Relaxed structures from a DFT study of RuCpEt(CO)2 adsorbed on bare Co(0001)

They can include metastable forms and reference structures, such as a clean host or a free molecule. Learned potentials proposed many of the starting structures, and made any amorphous part.

A slab (C9Co112H10O2Ru, net moment 199.5 μB), relaxed in r2SCAN+rVV10 with the first 56 atoms held:
134
Lattice="13.0347 0 0 -6.5174 11.2884 0 0 0 27" pbc="T T F"
Co 3.724 0.537 5
Co 10.242 0.537 5
Co -0.466 1.344 5
Co 6.052 1.344 5
Co 1.862 2.15 5
Co 8.38 2.15 5
Co 4.19 2.957 5
Co 10.707 2.957 5
Co 0 3.763 5
Co 6.517 3.763 5
Co 2.328 4.569 5
Co 8.845 4.569 5
Co -1.862 5.375 5
Co 4.655 5.375 5
Co 0.466 6.182 5
Co 6.983 6.182 5
Co -3.724 6.988 5
Co 2.793 6.988 5
Co -1.397 7.794 5
Co 5.121 7.794 5
Co 0.931 8.601 5
Co 7.448 8.601 5
Co -3.259 9.407 5
Co 3.259 9.407 5
Co -0.931 10.213 5
Co 5.586 10.213 5
Co -5.121 11.02 5
Co 1.397 11.02 5
Co 5.121 0.269 7.001
Co 11.638 0.269 7.001
Co 0.931 1.075 7.001
Co 7.448 1.075 7.001
Co 3.259 1.881 7.001
Co 9.776 1.881 7.001
Co -0.931 2.688 7.001
Co 5.586 2.688 7.001
Co 1.397 3.494 7.001
Co 7.914 3.494 7.001
Co 3.724 4.3 7.001
Co 10.242 4.3 7.001
Co -0.466 5.107 7.001
Co 6.052 5.107 7.001
Co 1.862 5.913 7.001
Co 8.38 5.913 7.001
Co -2.328 6.719 7.001
Co 4.19 6.719 7.001
Co 0 7.526 7.001
Co 6.517 7.526 7.001
Co -4.19 8.332 7.001
Co 2.328 8.332 7.001
Co -1.862 9.138 7.001
Co 4.655 9.138 7.001
Co 0.466 9.945 7.001
Co 6.983 9.945 7.001
Co -3.724 10.751 7.001
Co 2.793 10.751 7.001
Co 8.388 2.151 9.048
Co 6.524 3.767 9.047
Co 0.475 6.187 9.05
Co 7.454 8.611 9.047
Co 3.721 0.539 9.073
Co 10.252 0.54 9.057
Co -0.459 1.349 9.052
Co 6.058 1.348 9.054
Co 1.868 2.162 9.054
Co 4.198 2.966 9.052
Co 10.711 2.976 9.062
Co 0.005 3.772 9.052
Co 2.338 4.577 9.061
Co 8.858 4.579 9.079
Co -1.869 5.396 9.11
Co 4.665 5.386 9.053
Co 7.006 6.188 9.077
Co -3.707 6.986 9.111
Co 2.802 6.996 9.06
Co -1.41 7.792 9.089
Co 5.135 7.798 9.058
Co 0.937 8.602 9.055
Co -3.264 9.414 9.103
Co 3.266 9.412 9.06
Co -0.926 10.211 9.057
Co 5.59 10.22 9.055
Co -5.107 11.023 9.061
Co 1.407 11.023 9.054
Co 5.152 0.3 10.96
Co 11.651 0.274 10.985
Co 0.947 1.077 10.976
Co 7.463 1.07 10.978
Co 3.264 1.912 10.973
Co 9.777 1.86 10.964
Co -0.906 2.683 10.964
Co 5.582 2.698 10.98
Co 1.405 3.503 10.98
Co 7.89 3.471 10.958
Co 10.25 4.248 11.041
Co 3.729 4.314 10.984
Co -0.425 5.131 10.976
Co 6.049 5.099 10.968
Co 1.874 5.921 10.985
Co 4.192 6.72 10.981
Co -0.004 7.533 10.975
Co 6.514 7.525 10.987
Co -4.261 8.334 11.031
Co 2.341 8.333 10.986
Co 4.656 9.138 10.979
Co -1.812 9.174 11.03
Co 0.496 9.943 10.97
Co 6.973 9.963 10.962
Co 2.806 10.747 10.984
Co 8.355 5.89 11.071
Co -3.708 10.81 11.082
Co -2.336 6.717 11.177
C -3.333 8.854 12.528
C -3.032 5.602 12.635
O -2.817 9.945 12.856
O 10.259 4.497 13.11
Ru -3.91 7.191 13.422
H 6.046 7.566 13.368
H -1.215 7.649 13.49
H 6.981 5.089 13.851
C 6.871 7.314 14.025
C 7.351 6.001 14.297
C -1.915 7.526 14.319
H -1.36 5.476 14.797
C 7.617 8.234 14.813
H -2.008 8.497 14.806
H 7.497 9.307 14.814
C 8.402 6.106 15.246
C -1.408 6.46 15.264
H -0.391 6.719 15.58
C 8.557 7.493 15.568
H 8.97 5.286 15.655
H -2.008 6.372 16.173
H -3.77 7.903 16.27

A slab (C9Co112H10O2Ru, net moment 199.5 μB), relaxed in r2SCAN+rVV10 with the first 56 atoms held:
134
Lattice="13.0347 0 0 -6.5174 11.2884 0 0 0 27" pbc="T T F"
Co 3.724 0.537 5
Co 10.242 0.537 5
Co -0.466 1.344 5
Co 6.052 1.344 5
Co 1.862 2.15 5
Co 8.38 2.15 5
Co 4.19 2.957 5
Co 10.707 2.957 5
Co 0 3.763 5
Co 6.517 3.763 5
Co 2.328 4.569 5
Co 8.845 4.569 5
Co -1.862 5.375 5
Co 4.655 5.375 5
Co 0.466 6.182 5
Co 6.983 6.182 5
Co -3.724 6.988 5
Co 2.793 6.988 5
Co -1.397 7.794 5
Co 5.121 7.794 5
Co 0.931 8.601 5
Co 7.448 8.601 5
Co -3.259 9.407 5
Co 3.259 9.407 5
Co -0.931 10.213 5
Co 5.586 10.213 5
Co -5.121 11.02 5
Co 1.397 11.02 5
Co 5.121 0.269 7.001
Co 11.638 0.269 7.001
Co 0.931 1.075 7.001
Co 7.448 1.075 7.001
Co 3.259 1.881 7.001
Co 9.776 1.881 7.001
Co -0.931 2.688 7.001
Co 5.586 2.688 7.001
Co 1.397 3.494 7.001
Co 7.914 3.494 7.001
Co 3.724 4.3 7.001
Co 10.242 4.3 7.001
Co -0.466 5.107 7.001
Co 6.052 5.107 7.001
Co 1.862 5.913 7.001
Co 8.38 5.913 7.001
Co -2.328 6.719 7.001
Co 4.19 6.719 7.001
Co 0 7.526 7.001
Co 6.517 7.526 7.001
Co -4.19 8.332 7.001
Co 2.328 8.332 7.001
Co -1.862 9.138 7.001
Co 4.655 9.138 7.001
Co 0.466 9.945 7.001
Co 6.983 9.945 7.001
Co -3.724 10.751 7.001
Co 2.793 10.751 7.001
Co 1.862 2.155 9.049
Co 0.002 3.768 9.05
Co 6.528 3.765 9.039
Co -1.389 7.806 9.048
Co 3.265 9.416 9.046
Co 3.732 0.547 9.053
Co 10.247 0.544 9.063
Co -0.463 1.348 9.06
Co 6.056 1.355 9.056
Co 8.387 2.152 9.053
Co 4.189 2.973 9.07
Co 10.708 2.963 9.053
Co 2.341 4.58 9.095
Co 8.846 4.584 9.061
Co -1.853 5.386 9.051
Co 4.649 5.386 9.106
Co 0.489 6.189 9.064
Co 6.991 6.179 9.1
Co -3.723 6.986 9.073
Co 2.816 6.981 9.104
Co 5.123 7.774 9.094
Co 0.942 8.609 9.053
Co 7.446 8.603 9.057
Co -3.251 9.415 9.052
Co -0.923 10.223 9.058
Co 5.59 10.217 9.055
Co -5.113 11.026 9.054
Co 1.403 11.027 9.061
Co 5.123 0.27 10.978
Co 11.638 0.277 10.986
Co 0.929 1.076 10.982
Co 7.451 1.074 10.981
Co 3.252 1.879 10.97
Co 9.78 1.892 10.987
Co -0.939 2.686 10.978
Co 5.583 2.684 10.979
Co 1.377 3.457 10.972
Co 7.93 3.484 10.958
Co 10.234 4.306 10.976
Co 6.065 5.033 11.011
Co -0.483 5.099 10.962
Co 1.816 5.929 11.048
Co -2.304 6.732 10.972
Co 0.001 7.552 10.965
Co 6.551 7.587 11.042
Co -4.16 8.371 10.957
Co 2.342 8.364 10.968
Co 4.661 9.139 10.968
Co -1.851 9.152 10.982
Co 0.469 9.958 10.984
Co 6.981 9.974 10.97
Co -3.72 10.767 10.981
Co 2.8 10.764 10.984
Co 3.71 4.262 11.109
Co 8.431 5.939 11.085
Co 4.2 6.707 11.168
C 6.379 6.06 12.514
C 3.124 5.393 12.591
O 7.396 6.714 12.85
O 2.028 5.622 13.107
H 4.276 7.764 13.325
H 5.135 1.987 13.436
Ru 4.925 5.088 13.405
H 7.343 3.398 14.024
C 5.181 2.854 14.083
C 4.417 7.094 14.183
C 6.351 3.587 14.412
H 3.433 6.957 14.63
H 3.054 3.114 14.716
H 6.407 7.784 14.746
C 4.083 3.433 14.782
C 5.395 7.729 15.147
C 5.985 4.628 15.307
H 5.075 8.756 15.356
C 4.573 4.521 15.542
H 6.657 5.345 15.749
H 5.434 7.21 16.107
H 3.987 5.157 16.186

A slab (C9Co112H10O2Ru, net moment 199.4 μB), relaxed in r2SCAN+rVV10 with the first 56 atoms held:
134
Lattice="13.0347 0 0 -6.5174 11.2884 0 0 0 27" pbc="T T F"
Co 3.724 0.537 5
Co 10.242 0.537 5
Co -0.466 1.344 5
Co 6.052 1.344 5
Co 1.862 2.15 5
Co 8.38 2.15 5
Co 4.19 2.957 5
Co 10.707 2.957 5
Co 0 3.763 5
Co 6.517 3.763 5
Co 2.328 4.569 5
Co 8.845 4.569 5
Co -1.862 5.375 5
Co 4.655 5.375 5
Co 0.466 6.182 5
Co 6.983 6.182 5
Co -3.724 6.988 5
Co 2.793 6.988 5
Co -1.397 7.794 5
Co 5.121 7.794 5
Co 0.931 8.601 5
Co 7.448 8.601 5
Co -3.259 9.407 5
Co 3.259 9.407 5
Co -0.931 10.213 5
Co 5.586 10.213 5
Co -5.121 11.02 5
Co 1.397 11.02 5
Co 5.121 0.269 7.001
Co 11.638 0.269 7.001
Co 0.931 1.075 7.001
Co 7.448 1.075 7.001
Co 3.259 1.881 7.001
Co 9.776 1.881 7.001
Co -0.931 2.688 7.001
Co 5.586 2.688 7.001
Co 1.397 3.494 7.001
Co 7.914 3.494 7.001
Co 3.724 4.3 7.001
Co 10.242 4.3 7.001
Co -0.466 5.107 7.001
Co 6.052 5.107 7.001
Co 1.862 5.913 7.001
Co 8.38 5.913 7.001
Co -2.328 6.719 7.001
Co 4.19 6.719 7.001
Co 0 7.526 7.001
Co 6.517 7.526 7.001
Co -4.19 8.332 7.001
Co 2.328 8.332 7.001
Co -1.862 9.138 7.001
Co 4.655 9.138 7.001
Co 0.466 9.945 7.001
Co 6.983 9.945 7.001
Co -3.724 10.751 7.001
Co 2.793 10.751 7.001
Co 4.198 2.962 9.05
Co 3.725 0.534 9.061
Co 10.259 0.538 9.061
Co -0.461 1.339 9.075
Co 6.062 1.348 9.059
Co 1.854 2.158 9.086
Co 8.388 2.155 9.057
Co 10.715 2.961 9.054
Co 0.018 3.767 9.07
Co 6.528 3.766 9.059
Co 2.325 4.564 9.077
Co 8.852 4.574 9.058
Co -1.858 5.379 9.051
Co 4.661 5.378 9.055
Co 0.472 6.191 9.056
Co 6.99 6.186 9.055
Co -3.722 7.008 9.075
Co 2.8 6.992 9.055
Co -1.387 7.798 9.056
Co 5.129 7.797 9.053
Co 0.941 8.608 9.062
Co 7.462 8.618 9.099
Co -3.262 9.41 9.082
Co 3.268 9.41 9.055
Co -0.921 10.217 9.051
Co 5.594 10.219 9.077
Co -5.112 11.02 9.082
Co 1.405 11.026 9.056
Co 5.142 0.266 10.971
Co 11.648 0.262 11.042
Co 7.463 1.075 10.987
Co 3.294 1.891 10.957
Co 9.773 1.88 10.972
Co -0.952 2.702 10.965
Co 5.599 2.685 10.98
Co 7.918 3.491 10.987
Co 3.741 4.313 10.974
Co 10.248 4.304 10.983
Co -0.465 5.121 10.972
Co 6.057 5.1 10.979
Co 1.865 5.928 10.978
Co 8.38 5.896 10.972
Co -2.313 6.717 10.975
Co 4.182 6.717 10.98
Co 0.011 7.531 10.984
Co 6.483 7.503 10.977
Co 2.332 8.338 10.986
Co -1.837 9.137 10.97
Co 4.644 9.129 10.976
Co 0.478 9.947 10.985
Co -3.707 10.768 11.022
Co 2.797 10.754 10.969
Co 0.916 1.09 11.058
Co 1.399 3.523 11.077
Co -4.169 8.303 11.076
Co 6.95 9.953 11.082
C 1.118 1.799 12.711
C -5.295 9.449 12.675
H -3.231 10.985 13.072
O -4.773 8.46 13.155
O 1.38 2.837 13.267
Ru -5.979 11.218 13.414
H 10.479 0.281 13.457
C -3.847 11.273 13.953
C 11.348 0.131 14.083
H 2.919 1.031 14.14
H 5.023 9.196 14.161
C 5.379 10.165 14.48
H -1.047 2.213 14.561
C 12.126 1.15 14.695
H -3.654 9.363 14.987
C -3.402 10.414 15.121
H -2.314 10.478 15.231
C 6.472 10.406 15.364
C 0.1 0.537 15.489
H 7.066 9.653 15.854
H 0.837 1.057 16.082
H -3.837 10.758 16.063

A slab (C9Co112H10O2Ru, net moment 199.7 μB), relaxed in r2SCAN+rVV10 with the first 56 atoms held:
134
Lattice="13.0347 0 0 -6.5174 11.2884 0 0 0 27" pbc="T T F"
Co 3.724 0.537 5
Co 10.242 0.537 5
Co -0.466 1.344 5
Co 6.052 1.344 5
Co 1.862 2.15 5
Co 8.38 2.15 5
Co 4.19 2.957 5
Co 10.707 2.957 5
Co 0 3.763 5
Co 6.517 3.763 5
Co 2.328 4.569 5
Co 8.845 4.569 5
Co -1.862 5.375 5
Co 4.655 5.375 5
Co 0.466 6.182 5
Co 6.983 6.182 5
Co -3.724 6.988 5
Co 2.793 6.988 5
Co -1.397 7.794 5
Co 5.121 7.794 5
Co 0.931 8.601 5
Co 7.448 8.601 5
Co -3.259 9.407 5
Co 3.259 9.407 5
Co -0.931 10.213 5
Co 5.586 10.213 5
Co -5.121 11.02 5
Co 1.397 11.02 5
Co 5.121 0.269 7.001
Co 11.638 0.269 7.001
Co 0.931 1.075 7.001
Co 7.448 1.075 7.001
Co 3.259 1.881 7.001
Co 9.776 1.881 7.001
Co -0.931 2.688 7.001
Co 5.586 2.688 7.001
Co 1.397 3.494 7.001
Co 7.914 3.494 7.001
Co 3.724 4.3 7.001
Co 10.242 4.3 7.001
Co -0.466 5.107 7.001
Co 6.052 5.107 7.001
Co 1.862 5.913 7.001
Co 8.38 5.913 7.001
Co -2.328 6.719 7.001
Co 4.19 6.719 7.001
Co 0 7.526 7.001
Co 6.517 7.526 7.001
Co -4.19 8.332 7.001
Co 2.328 8.332 7.001
Co -1.862 9.138 7.001
Co 4.655 9.138 7.001
Co 0.466 9.945 7.001
Co 6.983 9.945 7.001
Co -3.724 10.751 7.001
Co 2.793 10.751 7.001
Co 3.736 0.546 9.064
Co 10.243 0.534 9.072
Co 6.055 1.347 9.056
Co -0.455 1.353 9.059
Co 1.866 2.159 9.061
Co 8.387 2.155 9.053
Co 4.191 2.967 9.058
Co 10.718 2.961 9.051
Co 0.007 3.776 9.056
Co 6.519 3.771 9.057
Co 2.33 4.578 9.058
Co 8.847 4.571 9.056
Co -1.862 5.391 9.069
Co 4.659 5.38 9.062
Co 0.465 6.212 9.075
Co 6.985 6.19 9.054
Co -3.706 6.99 9.066
Co 2.8 6.996 9.052
Co -1.389 7.796 9.127
Co 5.127 7.801 9.054
Co 0.929 8.61 9.077
Co 7.455 8.607 9.052
Co -3.239 9.409 9.06
Co 3.264 9.427 9.065
Co -0.93 10.218 9.076
Co 5.601 10.222 9.057
Co -5.111 11.028 9.056
Co 1.41 11.016 9.087
Co 5.116 0.278 11.007
Co 11.661 0.276 10.975
Co 0.943 1.084 10.989
Co 7.432 1.114 10.97
Co 3.256 1.891 10.982
Co 9.783 1.892 10.971
Co -0.925 2.687 10.982
Co 5.58 2.699 10.978
Co 1.401 3.501 10.988
Co 7.905 3.497 10.98
Co 3.725 4.302 10.989
Co 10.235 4.283 10.966
Co -0.444 5.104 10.965
Co 6.045 5.107 10.986
Co 1.862 5.913 10.979
Co 8.357 5.906 10.969
Co 4.199 6.718 10.98
Co 6.521 7.523 10.983
Co -4.204 8.348 10.959
Co 2.352 8.31 10.958
Co 4.685 9.136 10.966
Co 6.995 9.953 10.985
Co -3.726 10.752 10.968
Co -2.372 6.678 11.058
Co -1.854 9.164 11.067
Co 0.473 9.957 11.053
Co 2.832 10.761 11.068
Co -0.007 7.536 11.152
C -1.204 7.588 12.644
C 1.317 10.092 12.677
O -2.032 6.811 13.117
O 2.321 10.552 13.178
H 1.839 7.592 13.296
Ru -0.362 9.225 13.436
H 4.568 0.568 13.483
H -3.306 9.565 13.871
C -1.64 11.033 14.115
C 1.231 7.897 14.16
H 0.185 5.994 14.276
C -2.364 9.828 14.332
H 1.866 8.537 14.775
H 6.836 0.444 14.933
C 0.775 6.663 14.905
C -0.453 10.979 14.901
H 1.649 6.096 15.249
C -1.63 9.028 15.258
H -1.924 8.059 15.626
C -0.453 9.752 15.612
H 0.176 6.899 15.788
H 0.314 9.418 16.293

A slab (C9Co112H10O2Ru, net moment 185 μB), relaxed in rev-vdW-DF2 with the first 56 atoms held:
134
Lattice="13.0856 0 0 -6.5428 11.3324 0 0 0 27.1053" pbc="T T F"
Co 3.738 0.539 5.019
Co 10.282 0.539 5.019
Co -0.468 1.349 5.019
Co 6.076 1.349 5.019
Co 1.869 2.158 5.019
Co 8.413 2.158 5.019
Co 4.206 2.969 5.019
Co 10.749 2.969 5.019
Co 0 3.778 5.019
Co 6.542 3.778 5.019
Co 2.337 4.587 5.019
Co 8.879 4.587 5.019
Co -1.869 5.396 5.019
Co 4.673 5.396 5.019
Co 0.468 6.206 5.019
Co 7.01 6.206 5.019
Co -3.739 7.015 5.019
Co 2.804 7.015 5.019
Co -1.402 7.824 5.019
Co 5.141 7.824 5.019
Co 0.935 8.634 5.019
Co 7.477 8.634 5.019
Co -3.272 9.444 5.019
Co 3.272 9.444 5.019
Co -0.935 10.253 5.019
Co 5.608 10.253 5.019
Co -5.141 11.063 5.019
Co 1.402 11.063 5.019
Co 5.141 0.27 7.028
Co 11.683 0.27 7.028
Co 0.935 1.079 7.028
Co 7.477 1.079 7.028
Co 3.272 1.888 7.028
Co 9.814 1.888 7.028
Co -0.935 2.698 7.028
Co 5.608 2.698 7.028
Co 1.402 3.508 7.028
Co 7.945 3.508 7.028
Co 3.738 4.317 7.028
Co 10.282 4.317 7.028
Co -0.468 5.127 7.028
Co 6.076 5.127 7.028
Co 1.869 5.936 7.028
Co 8.413 5.936 7.028
Co -2.337 6.745 7.028
Co 4.206 6.745 7.028
Co 0 7.555 7.028
Co 6.542 7.555 7.028
Co -4.206 8.364 7.028
Co 2.337 8.364 7.028
Co -1.869 9.174 7.028
Co 4.673 9.174 7.028
Co 0.468 9.984 7.028
Co 7.01 9.984 7.028
Co -3.739 10.793 7.028
Co 2.804 10.793 7.028
Co 3.737 0.535 9.081
Co 10.288 0.537 9.069
Co -0.463 1.348 9.067
Co 6.082 1.348 9.069
Co 1.876 2.163 9.069
Co 8.419 2.157 9.063
Co 4.215 2.97 9.069
Co 10.751 2.977 9.069
Co 0.007 3.779 9.066
Co 6.55 3.777 9.064
Co 2.348 4.588 9.072
Co 8.894 4.595 9.086
Co -1.871 5.402 9.102
Co 4.683 5.399 9.069
Co 0.479 6.207 9.068
Co 7.031 6.204 9.081
Co -3.73 7.015 9.088
Co 2.815 7.017 9.072
Co -1.4 7.808 9.074
Co 5.156 7.823 9.075
Co 0.942 8.633 9.071
Co 7.488 8.634 9.067
Co 3.279 9.441 9.073
Co -3.274 9.451 9.083
Co -0.928 10.25 9.066
Co 5.614 10.254 9.067
Co -5.125 11.065 9.076
Co 1.409 11.06 9.072
Co 5.17 0.289 11.003
Co 11.682 0.271 11.014
Co 0.937 1.094 11.003
Co 7.488 1.073 11.015
Co 3.282 1.916 11.008
Co 9.812 1.864 10.998
Co -0.912 2.686 10.998
Co 5.61 2.703 11.015
Co 1.415 3.515 11.013
Co 7.925 3.487 10.992
Co 3.748 4.328 11.02
Co -0.43 5.139 11.003
Co 6.077 5.12 10.997
Co 1.886 5.94 11.016
Co 4.211 6.746 11.015
Co 0.015 7.552 11.005
Co 6.542 7.554 11.018
Co 2.344 8.363 11.02
Co -1.833 9.171 10.987
Co 4.669 9.175 11.015
Co 0.48 9.982 11.011
Co 6.981 9.999 10.986
Co 2.808 10.784 11.02
Co 10.295 4.257 11.057
Co 8.401 5.939 11.082
Co -2.349 6.756 11.133
Co -4.24 8.4 11.066
Co -3.726 10.843 11.073
C -2.994 5.72 12.594
C -3.791 9.14 12.68
O 10.384 4.614 13.086
O -3.628 10.256 13.158
Ru -3.98 7.269 13.428
H -1.408 8.254 13.353
H 6.029 7.426 13.501
H 7.157 4.982 13.793
C 6.894 7.189 14.122
C -1.999 7.889 14.21
C 7.483 5.897 14.283
H -0.927 5.987 14.312
H -2.223 8.764 14.837
C 7.614 8.108 14.946
C -1.208 6.833 14.956
H 7.423 9.176 15.029
C 8.569 6.016 15.209
H -0.271 7.279 15.334
H 9.214 5.207 15.541
C 8.636 7.384 15.623
H -1.744 6.423 15.825
H -3.737 7.801 16.329

A slab (C9Co112H10O2Ru, net moment 187.4 μB), relaxed in vdW-DF2 with the first 56 atoms held:
134
Lattice="13.4975 0 0 -6.7487 11.6892 0 0 0 27.9585" pbc="T T F"
Co 3.856 0.556 5.178
Co 10.606 0.556 5.178
Co -0.483 1.392 5.178
Co 6.267 1.392 5.178
Co 1.928 2.226 5.178
Co 8.678 2.226 5.178
Co 4.339 3.062 5.178
Co 11.087 3.062 5.178
Co 0 3.897 5.178
Co 6.748 3.897 5.178
Co 2.411 4.731 5.178
Co 9.159 4.731 5.178
Co -1.928 5.566 5.178
Co 4.82 5.566 5.178
Co 0.482 6.402 5.178
Co 7.231 6.402 5.178
Co -3.856 7.236 5.178
Co 2.892 7.236 5.178
Co -1.447 8.071 5.178
Co 5.303 8.071 5.178
Co 0.964 8.906 5.178
Co 7.712 8.906 5.178
Co -3.375 9.741 5.178
Co 3.375 9.741 5.178
Co -0.964 10.576 5.178
Co 5.784 10.576 5.178
Co -5.303 11.411 5.178
Co 1.447 11.411 5.178
Co 5.303 0.279 7.249
Co 12.051 0.279 7.249
Co 0.964 1.113 7.249
Co 7.712 1.113 7.249
Co 3.375 1.948 7.249
Co 10.123 1.948 7.249
Co -0.964 2.783 7.249
Co 5.784 2.783 7.249
Co 1.447 3.618 7.249
Co 8.195 3.618 7.249
Co 3.856 4.453 7.249
Co 10.606 4.453 7.249
Co -0.483 5.288 7.249
Co 6.267 5.288 7.249
Co 1.928 6.123 7.249
Co 8.677 6.123 7.249
Co -2.411 6.957 7.249
Co 4.339 6.957 7.249
Co 0 7.793 7.249
Co 6.748 7.793 7.249
Co -4.339 8.628 7.249
Co 2.411 8.628 7.249
Co -1.928 9.462 7.249
Co 4.82 9.462 7.249
Co 0.483 10.298 7.249
Co 7.231 10.298 7.249
Co -3.856 11.133 7.249
Co 2.892 11.133 7.249
Co -0.955 10.574 9.346
Co 3.857 0.549 9.37
Co 10.615 0.555 9.357
Co -0.475 1.39 9.352
Co 6.276 1.392 9.357
Co 1.938 2.231 9.356
Co 8.686 2.226 9.354
Co 4.351 3.063 9.357
Co 11.09 3.073 9.362
Co 0.008 3.898 9.35
Co 6.759 3.896 9.351
Co 2.424 4.733 9.36
Co 9.178 4.741 9.377
Co -1.931 5.58 9.404
Co 4.83 5.57 9.356
Co 0.499 6.403 9.351
Co 7.25 6.4 9.359
Co -3.84 7.243 9.392
Co 2.906 7.24 9.36
Co -1.445 8.045 9.367
Co 5.317 8.073 9.355
Co 0.973 8.905 9.358
Co 7.742 8.905 9.37
Co -3.381 9.739 9.391
Co 3.382 9.74 9.361
Co 5.793 10.575 9.351
Co -5.285 11.414 9.363
Co 1.456 11.411 9.361
Co 5.336 0.297 11.345
Co 0.968 1.128 11.345
Co 10.123 1.925 11.345
Co -0.935 2.767 11.34
Co 8.185 3.603 11.338
Co -0.425 5.299 11.334
Co 6.265 5.28 11.338
Co 0.019 7.789 11.347
Co 6.737 7.797 11.341
Co -1.874 9.462 11.311
Co 7.199 10.312 11.326
Co 12.05 0.281 11.357
Co 7.727 1.11 11.361
Co 3.39 1.976 11.352
Co 5.791 2.789 11.36
Co 1.465 3.623 11.355
Co 10.626 4.39 11.401
Co 3.868 4.463 11.363
Co 1.952 6.128 11.357
Co 8.645 6.138 11.385
Co 4.346 6.961 11.358
Co 2.419 8.627 11.364
Co 4.816 9.464 11.358
Co 0.499 10.298 11.353
Co 2.899 11.126 11.364
Co -3.848 11.186 11.408
Co -2.419 6.963 11.539
Co -4.367 8.658 11.504
C -2.815 6.013 13.157
C -3.927 9.381 13.202
O -2.542 4.893 13.575
O -3.836 10.514 13.637
Ru -3.946 7.497 13.998
H -1.424 8.672 13.981
H 6.388 7.347 14.101
H 7.696 5.01 14.404
C 7.248 7.178 14.731
C -1.992 8.28 14.825
C 7.938 5.94 14.895
H -0.798 6.45 14.987
H -2.299 9.125 15.442
C -1.145 7.277 15.61
C 7.885 8.156 15.562
H 7.599 9.192 15.654
C 9.006 6.147 15.827
H -0.255 7.781 16.006
H 9.702 5.398 16.167
C 8.958 7.516 16.249
H -1.678 6.848 16.463
H -3.884 7.982 16.966

The free adsorbate (C9H10O2Ru), relaxed in rev-vdW-DF2:
22
C9H10O2Ru
Ru 0.195 -0.714 -0.109
C 1.539 1.064 0.409
C 2.325 -0.137 0.508
C 1.777 -0.941 1.539
C 0.643 -0.246 2.088
C 0.515 0.99 1.396
H 1.715 1.891 -0.272
H 3.19 -0.382 -0.102
H 2.144 -1.912 1.857
H 0.014 -0.591 2.904
H -0.256 1.736 1.568
C -1.657 1.5 -1.267
C -1.736 0.169 -0.531
H -2.666 1.931 -1.401
H -1.216 1.388 -2.268
H -1.057 2.247 -0.728
H -2.352 -0.538 -1.101
H -2.211 0.288 0.455
C 0.402 -0.935 -1.94
O 0.551 -1.068 -3.083
C -0.667 -2.355 -0.003
O -1.193 -3.386 0.084

The free adsorbate (C9H10O2Ru), relaxed in vdW-DF2:
22
C9H10O2Ru
Ru 0.168 -0.751 -0.147
C 1.576 1.065 0.431
C 2.374 -0.132 0.545
C 1.824 -0.931 1.578
C 0.678 -0.239 2.115
C 0.553 0.998 1.421
H 1.758 1.886 -0.243
H 3.237 -0.373 -0.054
H 2.193 -1.89 1.904
H 0.061 -0.576 2.932
H -0.208 1.743 1.593
C -1.706 1.529 -1.285
C -1.8 0.179 -0.563
H -2.706 1.963 -1.419
H -1.263 1.428 -2.279
H -1.11 2.258 -0.731
H -2.407 -0.517 -1.14
H -2.261 0.286 0.421
C 0.404 -0.966 -2.011
O 0.58 -1.087 -3.153
C -0.711 -2.42 -0.014
O -1.234 -3.451 0.099
